Relaxed structures: I41md TaP(001) on Ibam Ba2ZnBi2(010)

5 cells of TaP(001) on 1 of Ba2ZnBi2(010), with [120] along [001]; the film is strained by −1.6% and −4.4% in the plane and +3.0% along its normal. The learned potential PET-MAD placed the film on the substrate, for up to three pairs of terminations. DFT then relaxed up to 6 Å on each side of the interface, with the rest of the substrate held and the rest of the film rigid, and the same atoms of each slab alone.

The interface (16 Ba, 16 Bi, 25 P, 25 Ta and 8 Zn atoms), relaxed in r2SCAN+rVV10:
90
Lattice="7.094 0 0 0 7.3039 0 0 0 53.76" pbc="T T F"
Ba 0.004 1.566 6.548
Ba 3.545 5.75 6.545
Bi 3.55 2.147 6.801
Bi 7.093 5.175 6.801
Zn 1.774 3.661 8.458
Zn 5.32 3.657 8.456
Bi 0.003 2.123 10.053
Bi 3.547 5.183 10.054
Ba 3.547 1.513 10.409
Ba 0 5.791 10.409
Ba 0 2.139 13.707
Ba 3.547 5.165 13.707
Bi 3.547 1.528 14.031
Bi 0 5.776 14.031
Zn 1.774 0 15.654
Zn 5.321 0 15.654
Bi 0 1.528 17.277
Bi 3.547 5.776 17.277
Ba 3.547 2.139 17.602
Ba 0 5.165 17.602
Ba 0 1.513 20.9
Ba 3.547 5.791 20.9
Bi 3.547 2.124 21.225
Bi 0 5.179 21.225
Zn 1.774 3.652 22.848
Zn 5.321 3.652 22.848
Bi 0 2.124 24.471
Bi 3.547 5.179 24.471
Ba 3.547 1.513 24.796
Ba 0 5.791 24.796
Ba 0.092 2.075 28.042
Ba 3.627 5.243 28.101
Bi 3.643 1.563 28.369
Bi 0.095 5.754 28.376
Zn 1.879 0.007 30.129
Zn 5.498 0.023 30.152
Ba 3.756 2.441 31.75
Ba 0.112 4.783 31.763
Bi 3.749 6.076 31.989
Bi 0.349 1.169 32.453
Ta 2.686 0.456 34.54
Ta 4.083 4.866 34.603
Ta 5.535 1.936 34.696
Ta 1.277 3.35 34.662
Ta 6.911 6.394 34.663
P 3.401 2.657 35.541
P 6.235 4.151 35.529
P 1.943 5.583 35.541
P 0.587 1.202 35.628
P 4.78 7.06 35.562
Ta 6.221 0.474 37.496
Ta 1.983 1.953 37.503
Ta 4.81 3.394 37.483
Ta 0.559 4.867 37.481
Ta 3.39 6.317 37.481
P 4.102 1.207 38.506
P 6.939 2.673 38.502
P 2.688 4.137 38.501
P 5.517 5.588 38.498
P 1.264 7.055 38.504
Ta 0.557 1.211 40.405
Ta 3.394 2.671 40.405
Ta 6.232 4.132 40.405
Ta 1.976 5.593 40.405
Ta 4.813 7.054 40.405
P 2.686 0.48 41.41
P 5.523 1.94 41.41
P 1.267 3.401 41.41
P 4.105 4.862 41.41
P 6.942 6.323 41.41
Ta 4.107 1.206 43.317
Ta 6.944 2.667 43.317
Ta 2.688 4.127 43.317
Ta 5.526 5.588 43.317
Ta 1.269 7.049 43.317
P 6.235 0.476 44.325
P 1.979 1.937 44.325
P 4.816 3.398 44.325
P 0.56 4.859 44.325
P 3.398 6.319 44.325
Ta 2.687 0.473 46.263
Ta 5.525 1.934 46.263
Ta 1.269 3.395 46.263
Ta 4.106 4.856 46.263
Ta 6.944 6.316 46.263
P 0.558 1.204 47.255
P 3.395 2.665 47.255
P 6.233 4.126 47.255
P 1.976 5.587 47.255
P 4.814 7.048 47.255

The strained slab of I41md TaP(001) alone (25 P and 25 Ta atoms), relaxed in r2SCAN+rVV10:
50
Lattice="7.094 0 0 0 7.3039 0 0 0 25.6" pbc="T T F"
Ta 5.559 2.082 6.424
Ta 1.313 3.462 6.401
Ta 4.207 4.761 6.411
Ta 7.04 6.185 6.435
Ta 2.744 0.52 6.484
P 0.587 1.195 7.29
P 4.903 7.065 7.276
P 3.432 2.673 7.393
P 6.304 4.129 7.44
P 2.09 5.6 7.356
Ta 6.298 0.48 9.242
Ta 2.031 1.937 9.27
Ta 4.875 3.399 9.309
Ta 0.637 4.867 9.298
Ta 3.474 6.327 9.256
P 4.167 1.206 10.286
P 7.005 2.665 10.296
P 2.754 4.134 10.301
P 5.598 5.601 10.292
P 1.338 7.056 10.284
Ta 0.626 1.211 12.191
Ta 3.463 2.672 12.191
Ta 6.301 4.132 12.191
Ta 2.044 5.593 12.191
Ta 4.882 7.054 12.191
P 2.755 0.48 13.196
P 5.592 1.941 13.196
P 1.336 3.401 13.196
P 4.173 4.862 13.196
P 7.011 6.323 13.196
Ta 4.176 1.206 15.103
Ta 7.013 2.667 15.103
Ta 2.757 4.128 15.103
Ta 5.594 5.588 15.103
Ta 1.338 7.049 15.103
P 6.304 0.476 16.111
P 2.048 1.937 16.111
P 4.885 3.398 16.111
P 0.629 4.859 16.111
P 3.467 6.32 16.111
Ta 2.756 0.473 18.049
Ta 5.594 1.934 18.049
Ta 1.337 3.395 18.049
Ta 4.175 4.856 18.049
Ta 7.013 6.317 18.049
P 0.626 1.205 19.04
P 3.464 2.665 19.04
P 6.302 4.126 19.04
P 2.045 5.587 19.04
P 4.883 7.048 19.04
